Relaxed point defects in ErYHoDyO6 (Ibca)

Each is one defect in a periodic cell, named by the atoms that it adds and removes. Nearby atoms may have rearranged, and its site needn't be the most stable one. Unless it was free, the lattice is the bulk crystal's, which may come from another functional.

F in place of one O atom (Dy8Er8FHo8O47Y8, charge -1), loosely relaxed in r2SCAN:
80
Lattice="0 10.5455 0 10.5461 0 0 0 0 -10.5481" pbc="T T T"
Ho 2.674 10.199 -10.528
Dy 5.265 2.627 -10.209
Dy 0.004 7.906 -10.225
O 6.851 3.976 -9.38
O 1.61 6.547 -9.4
O 8.95 9.256 -9.405
O 3.658 1.277 -9.318
O 9.378 1.587 -9.254
O 1.121 3.705 -9.299
O 6.448 6.846 -9.3
O 4.131 8.909 -9.28
O 6.538 1.12 -9.036
O 3.951 4.121 -8.954
O 9.276 6.398 -8.989
O 1.289 9.395 -8.966
Er 2.507 2.681 -8.014
Y 0.308 5.293 -7.901
Y 5.603 5.273 -7.914
Er 2.648 7.933 -7.928
Er 7.932 7.858 -7.923
Y 10.214 10.532 -7.906
Y 5.039 0.043 -7.829
Er 7.806 2.534 -7.81
O 6.532 9.216 -7.015
O 1.317 1.145 -6.876
O 9.246 4.104 -6.853
O 3.98 6.446 -6.887
O 1.146 6.901 -6.554
O 9.363 8.929 -6.566
F 3.904 1.848 -6.511
O 6.398 3.74 -6.523
O 1.593 4.014 -6.463
O 9.029 1.252 -6.412
O 6.891 6.522 -6.426
O 3.636 9.333 -6.45
Dy 0.003 2.635 -5.606
Dy 5.27 7.914 -5.646
Ho 7.765 10.271 -5.391
Ho 7.91 4.93 -5.272
Ho 2.637 5.615 -5.285
Ho 2.607 0.312 -5.223
Dy 5.446 2.521 -4.933
Dy 10.51 7.94 -4.938
O 3.65 3.995 -4.145
O 8.944 6.54 -4.127
O 1.615 9.283 -4.114
O 7.022 1.242 -3.952
O 1.17 1.599 -3.987
O 9.405 3.667 -3.982
O 4.103 6.878 -4.018
O 6.438 8.911 -4.032
O 4.019 1.158 -3.692
O 6.577 4.076 -3.666
O 1.28 6.442 -3.68
O 9.273 9.395 -3.654
Er 2.663 2.645 -2.66
Y 4.935 5.249 -2.679
Er 7.919 7.923 -2.668
Er 7.933 2.643 -2.587
Y 10.214 5.281 -2.639
Er 2.649 7.905 -2.642
Y 0.331 10.542 -2.622
Y 5.647 10.531 -2.643
O 9.292 1.159 -1.568
O 1.288 4.116 -1.609
O 6.557 6.405 -1.626
O 4.006 9.385 -1.605
O 6.432 1.618 -1.259
O 4.11 3.672 -1.28
O 9.382 6.882 -1.283
O 1.186 8.935 -1.272
O 3.669 6.537 -1.179
O 6.897 9.263 -1.168
O 1.64 1.274 -1.134
O 8.972 4.01 -1.129
Dy 10.539 2.626 -0.332
Dy 5.289 7.9 -0.347
Ho 7.919 0.332 0
Ho 2.635 4.95 -0.028
Ho 7.9 5.591 -0.005

F in place of one O atom (Dy8Er8FHo8O47Y8, atomic moments summing to 0.6 μB), loosely relaxed in r2SCAN:
80
Lattice="0 10.5455 0 10.5461 0 0 0 0 -10.5481" pbc="T T T"
Ho 7.82 0.292 -10.473
Dy 5.274 2.641 -10.185
Dy 10.54 7.903 -10.211
O 3.672 1.229 -9.355
O 6.884 4.012 -9.384
O 1.589 6.525 -9.387
O 8.992 9.286 -9.404
O 9.373 1.612 -9.267
O 1.145 3.651 -9.286
O 6.421 6.819 -9.287
O 3.973 8.821 -9.322
O 9.25 6.437 -8.956
O 6.544 1.267 -8.873
O 3.966 4.102 -8.94
O 1.263 9.39 -8.942
Y 5.053 10.35 -8.126
Er 2.559 2.65 -7.999
Er 7.848 7.97 -7.981
Er 7.924 2.658 -7.903
Y 0.321 5.29 -7.911
Y 5.603 5.278 -7.911
Er 2.598 7.9 -7.903
Y 10.203 10.544 -7.913
O 1.326 1.148 -6.867
O 9.274 4.135 -6.851
O 3.976 6.431 -6.865
O 6.561 9.399 -6.817
F 4.137 1.676 -6.565
O 9.377 8.938 -6.558
O 6.411 3.654 -6.527
O 1.635 3.988 -6.452
O 1.142 6.858 -6.535
O 3.689 9.326 -6.482
O 8.962 1.283 -6.416
O 6.873 6.545 -6.441
Dy 0.01 2.641 -5.606
Dy 5.273 7.919 -5.622
Ho 2.608 0.288 -5.25
Ho 7.916 4.938 -5.279
Ho 2.635 5.616 -5.269
Ho 7.927 10.201 -5.275
Dy 5.339 2.686 -4.856
Dy 10.534 7.896 -4.939
O 6.907 1.282 -4.109
O 3.674 4.005 -4.113
O 8.95 6.523 -4.139
O 1.619 9.271 -4.131
O 1.165 1.589 -3.997
O 9.383 3.649 -3.994
O 4.109 6.884 -4.002
O 6.445 8.929 -4.021
O 4.006 1.158 -3.751
O 6.553 4.117 -3.654
O 1.287 6.428 -3.665
O 9.284 9.38 -3.69
Er 7.921 7.897 -2.664
Y 5.636 10.538 -2.654
Er 2.638 2.63 -2.635
Er 7.926 2.618 -2.601
Y 4.924 5.301 -2.606
Y 10.208 5.266 -2.64
Er 2.654 7.901 -2.621
Y 0.325 10.536 -2.62
O 9.25 1.131 -1.584
O 1.284 4.106 -1.605
O 6.56 6.442 -1.607
O 4.005 9.41 -1.618
O 6.418 1.612 -1.26
O 4.102 3.664 -1.27
O 9.391 6.871 -1.285
O 1.167 8.929 -1.28
O 6.958 9.29 -1.276
O 1.617 1.266 -1.155
O 8.939 3.997 -1.149
O 3.669 6.557 -1.144
Dy 10.522 2.61 -0.354
Dy 5.357 7.995 -0.307
Ho 2.64 4.947 -0.016
Ho 7.902 5.618 -0.002
Ho 2.619 10.175 -0.006
